Relaxed structures: I41/amd WB(001) on Pbam Bi2Al4O9(010)

9 cells of WB(001) on 2 of Bi2Al4O9(010), with [310] along [101]; the film is strained by +2.8% and −3.2% in the plane and +0.4% along its normal. The learned potential PET-MAD placed the film on the substrate, for up to three pairs of terminations. DFT then relaxed up to 6 Å on each side of the interface, with the rest of the substrate held and the rest of the film rigid, and the same atoms of each slab alone.

The interface (40 Al, 54 B, 20 Bi, 90 O and 54 W atoms), relaxed in r2SCAN+rVV10:
258
Lattice="5.6766 7.6954 0 -5.6766 7.6954 0 0 0 48" pbc="T T F"
Bi -0.104 1.95 6.699
Bi -0.104 9.645 6.699
O 1.671 2.85 6.945
O 1.671 10.545 6.945
O -1.239 3.17 7.872
O -1.239 10.865 7.872
Al -2.858 10.312 8.23
Al 2.818 10.312 8.23
O 0.07 0.734 8.456
O 0.07 8.429 8.456
O -2.789 8.524 8.518
O 2.887 8.524 8.518
Al -4.187 7.62 9.384
Al -1.412 7.638 9.393
Al 1.49 7.62 9.384
Al 4.265 7.638 9.393
O 2.351 3.442 9.701
O 2.351 11.138 9.701
O -2.812 6.432 9.762
O 2.864 6.432 9.762
O 0.027 6.534 9.845
O 0.027 14.229 9.845
Bi 0.128 2.687 10.587
Al -2.91 4.877 10.602
Al 2.767 4.877 10.602
Bi 0.128 10.382 10.587
O -4.23 8.617 10.939
O -1.408 8.629 10.93
O 1.446 8.617 10.939
O 4.269 8.629 10.93
O -1.446 4.781 11.628
O -1.446 12.477 11.628
O 1.386 4.856 11.719
O 1.386 12.552 11.719
Bi -0.062 6.415 11.987
Al -2.809 8.847 12.014
Al 2.868 8.847 12.014
Bi -0.062 14.111 11.987
O -2.846 10.478 12.64
O 2.83 10.478 12.64
O 0 2.746 12.775
O 0 10.442 12.775
Al -1.477 3.848 13.329
Al 1.477 3.848 13.329
O -2.838 7.695 13.329
O 2.838 7.695 13.329
Al -1.477 11.543 13.329
Al 1.477 11.543 13.329
O 0 4.949 13.883
O 0 12.645 13.883
O -2.838 4.905 14.035
O 2.838 4.905 14.035
Al -2.838 6.551 14.642
Al 2.838 6.551 14.642
Bi 0 1.285 14.666
Bi 0 8.98 14.666
O -1.421 2.874 14.999
O 1.421 2.874 14.999
O -1.421 10.569 14.999
O 1.421 10.569 14.999
O -4.256 6.722 15.71
O -1.421 6.722 15.71
O 1.421 6.722 15.71
O 4.256 6.722 15.71
Bi 0 5.132 16.042
Bi 0 12.828 16.042
Al -2.838 10.398 16.066
Al 2.838 10.398 16.066
O -2.838 8.753 16.674
O 2.838 8.753 16.674
O 0 1.102 16.825
O 0 8.797 16.825
O -2.838 3.848 17.38
O 2.838 3.848 17.38
Al -4.199 7.695 17.38
Al -1.477 7.695 17.38
Al 1.477 7.695 17.38
Al 4.199 7.695 17.38
O 0 6.594 17.934
O 0 14.289 17.934
O -2.838 6.638 18.085
O 2.838 6.638 18.085
Bi 0 2.563 18.717
Al -2.838 4.992 18.693
Al 2.838 4.992 18.693
Bi 0 10.259 18.717
O -4.256 8.669 19.05
O -1.421 8.669 19.05
O 1.421 8.669 19.05
O 4.256 8.669 19.05
O -1.421 4.821 19.761
O 1.421 4.821 19.761
O -1.421 12.517 19.761
O 1.421 12.517 19.761
Bi 0 6.411 20.093
Al -2.838 8.84 20.117
Al 2.838 8.84 20.117
Bi 0 14.106 20.093
O -2.838 10.486 20.725
O 2.838 10.486 20.725
O 0 2.746 20.876
O 0 10.442 20.876
Al -1.477 3.848 21.43
Al 1.477 3.848 21.43
O -2.838 7.695 21.43
O 2.838 7.695 21.43
Al -1.477 11.543 21.43
Al 1.477 11.543 21.43
O -0.003 4.941 22
O 0.001 12.636 22.012
O -2.852 4.902 22.129
O 2.841 4.914 22.139
Al -2.849 6.536 22.74
Al 2.85 6.56 22.735
Bi -0.028 8.945 22.729
Bi 0.006 1.342 22.896
O 1.419 10.458 22.993
O -1.42 10.531 23.069
O 1.471 2.932 23.206
O -1.435 2.976 23.211
O -4.257 6.806 23.795
O 1.451 6.782 23.826
O 4.248 6.837 23.789
O -1.454 6.646 23.881
Bi 0.079 5.015 24.154
Al 2.721 10.49 24.176
Bi -0.035 12.744 24.19
Al -2.73 10.502 24.272
O -0.025 8.821 24.887
O 0.005 1.19 25.029
O 2.831 8.948 25.035
O -2.828 8.89 25.061
O 2.122 11.812 25.155
O -2.317 11.862 25.307
Al -4.247 7.706 25.387
Al -1.452 7.699 25.393
Al 4.211 7.741 25.385
Al 1.451 7.761 25.384
O -0.049 14.476 26.102
O -1.123 4.476 26.285
O -2.882 6.729 26.284
O 2.823 6.837 26.259
O 0.023 6.979 26.318
Al -2.791 4.922 26.465
Al 2.937 5.108 26.736
O 1.443 4.406 27.265
Bi -0.154 5.467 27.794
Bi 0.371 13.22 27.904
O -2.998 4.382 28.173
O -1.723 12.802 28.198
B -0.791 3.744 30.122
W -2.987 4.188 30.078
B 1.712 5.488 30.128
B -2.711 6.368 30.139
B 4.223 7.22 30.101
B -0.183 8.056 30.089
B -4.595 8.905 30.056
B 2.349 9.727 30.073
B -2.071 10.582 30.099
B 0.454 12.277 30.191
W -1.812 12.758 30.325
W -4.926 6.769 30.421
W -1.122 1.637 30.511
W 1.412 3.312 30.508
W -0.496 5.921 30.476
W 2.042 7.627 30.528
W -2.404 8.483 30.53
W 0.144 10.157 30.513
W -0.839 3.783 32.357
W 1.726 5.47 32.361
W -2.711 6.307 32.371
W 4.233 7.162 32.358
W -0.185 8.029 32.355
W -4.594 8.905 32.351
W 2.35 9.779 32.35
W -2.076 10.632 32.355
W 0.453 12.327 32.368
B -1.126 1.623 32.992
B 1.38 3.339 32.998
B -3.027 4.197 33.04
B -0.498 5.903 33.02
B -4.909 6.761 33.006
B 2.031 7.632 32.995
B -2.39 8.462 33.002
B 0.131 10.183 32.99
B -1.753 12.745 33.016
B 0.123 2.489 34.062
B 2.658 4.199 34.078
B -1.761 5.047 34.083
B 0.766 6.758 34.072
B -3.652 7.61 34.064
B 3.289 8.472 34.057
B -1.129 9.33 34.065
B 1.395 11.041 34.07
B -0.492 13.599 34.072
W -0.18 0.349 34.78
W -2.072 2.902 34.78
W 0.452 4.617 34.785
W -3.971 5.48 34.791
W 2.971 6.344 34.78
W -1.447 7.191 34.787
W 1.079 8.904 34.774
W -3.344 9.754 34.775
W -0.815 11.463 34.784
W 0.133 2.485 36.55
W 2.656 4.195 36.55
W -1.759 5.051 36.55
W 0.764 6.761 36.55
W -3.651 7.616 36.55
W 3.287 8.471 36.55
W -1.128 9.326 36.55
W 1.395 11.036 36.55
W -0.497 13.601 36.55
B -0.185 0.349 37.239
B -2.077 2.914 37.239
B 0.446 4.624 37.239
B -3.969 5.479 37.239
B 2.969 6.334 37.239
B -1.446 7.189 37.239
B 1.077 8.899 37.239
B -3.338 9.754 37.239
B -0.815 11.465 37.239
B -1.131 1.631 38.326
B 1.392 3.341 38.326
B -3.023 4.196 38.326
B -0.5 5.906 38.326
B -4.915 6.761 38.326
B 2.023 7.616 38.326
B -2.393 8.471 38.326
B 0.131 10.181 38.326
B -1.762 12.746 38.326
W -0.813 3.766 38.97
W 1.71 5.476 38.97
W -2.705 6.332 38.97
W 4.233 7.186 38.97
W -0.182 8.042 38.97
W -4.597 8.897 38.97
W 2.341 9.752 38.97
W -2.074 10.607 38.97
W 0.449 12.317 38.97
W -1.131 1.63 40.792
W 1.392 3.34 40.792
W -3.023 4.195 40.792
W -0.5 5.905 40.792
W -4.915 6.76 40.792
W 2.023 7.615 40.792
W -2.392 8.47 40.792
W 0.131 10.18 40.792
W -1.762 12.746 40.792
B -0.816 3.767 41.283
B 1.707 5.477 41.283
B -2.708 6.332 41.283
B 4.23 7.187 41.283
B -0.185 8.042 41.283
B -4.6 8.897 41.283
B 2.338 9.752 41.283
B -2.077 10.607 41.283
B 0.446 12.318 41.283

The strained slab of I41/amd WB(001) alone (54 B and 54 W atoms), relaxed in r2SCAN+rVV10:
108
Lattice="5.6766 7.6954 0 -5.6766 7.6954 0 0 0 25.6" pbc="T T F"
B -0.812 3.765 7.21
B 1.711 5.476 7.21
B -2.704 6.331 7.21
B 4.234 7.186 7.21
B -0.181 8.041 7.21
B -4.596 8.896 7.21
B 2.342 9.751 7.21
B -2.073 10.606 7.21
B 0.45 12.316 7.21
W -1.127 1.628 7.66
W 1.396 3.338 7.66
W -3.019 4.193 7.66
W -0.496 5.903 7.66
W -4.912 6.758 7.66
W 2.026 7.613 7.66
W -2.389 8.468 7.66
W 0.134 10.178 7.66
W -1.758 12.743 7.66
W -0.812 3.765 9.491
W 1.711 5.475 9.491
W -2.704 6.331 9.491
W 4.234 7.186 9.491
W -0.181 8.041 9.491
W -4.596 8.896 9.491
W 2.342 9.751 9.491
W -2.073 10.606 9.491
W 0.45 12.316 9.491
B -1.127 1.628 10.155
B 1.396 3.338 10.155
B -3.019 4.193 10.155
B -0.497 5.903 10.155
B -4.912 6.758 10.155
B 2.026 7.613 10.155
B -2.389 8.468 10.155
B 0.134 10.178 10.155
B -1.758 12.743 10.155
B 0.134 2.483 11.212
B 2.657 4.193 11.212
B -1.758 5.048 11.212
B 0.765 6.758 11.212
B -3.65 7.613 11.212
B 3.288 8.468 11.212
B -1.127 9.323 11.212
B 1.396 11.033 11.212
B -0.497 13.598 11.212
W -0.181 0.345 11.911
W -2.074 2.91 11.911
W 0.449 4.62 11.911
W -3.966 5.476 11.911
W 2.972 6.33 11.911
W -1.443 7.186 11.911
W 1.08 8.896 11.911
W -3.335 9.751 11.911
W -0.812 11.461 11.911
W 0.135 2.483 13.687
W 2.658 4.193 13.687
W -1.758 5.048 13.687
W 0.765 6.758 13.687
W -3.65 7.613 13.687
W 3.288 8.468 13.687
W -1.127 9.323 13.687
W 1.396 11.033 13.687
W -0.496 13.598 13.687
B -0.183 0.346 14.378
B -2.076 2.911 14.378
B 0.447 4.622 14.378
B -3.968 5.477 14.378
B 2.97 6.332 14.378
B -1.445 7.187 14.378
B 1.078 8.897 14.378
B -3.337 9.752 14.378
B -0.814 11.462 14.378
B -1.13 1.628 15.464
B 1.393 3.338 15.464
B -3.022 4.193 15.464
B -0.499 5.903 15.464
B -4.914 6.758 15.464
B 2.024 7.613 15.464
B -2.391 8.468 15.464
B 0.132 10.179 15.464
B -1.76 12.744 15.464
W -0.812 3.764 16.108
W 1.711 5.474 16.108
W -2.704 6.329 16.108
W 4.234 7.184 16.108
W -0.181 8.039 16.108
W -4.596 8.894 16.108
W 2.342 9.749 16.108
W -2.073 10.604 16.108
W 0.45 12.314 16.108
W -1.13 1.627 17.93
W 1.393 3.337 17.93
W -3.022 4.193 17.93
W -0.499 5.903 17.93
W -4.914 6.758 17.93
W 2.024 7.613 17.93
W -2.391 8.468 17.93
W 0.132 10.178 17.93
W -1.76 12.743 17.93
B -0.814 3.764 18.421
B 1.709 5.474 18.421
B -2.707 6.33 18.421
B 4.231 7.185 18.421
B -0.184 8.04 18.421
B -4.599 8.895 18.421
B 2.339 9.75 18.421
B -2.076 10.605 18.421
B 0.447 12.315 18.421
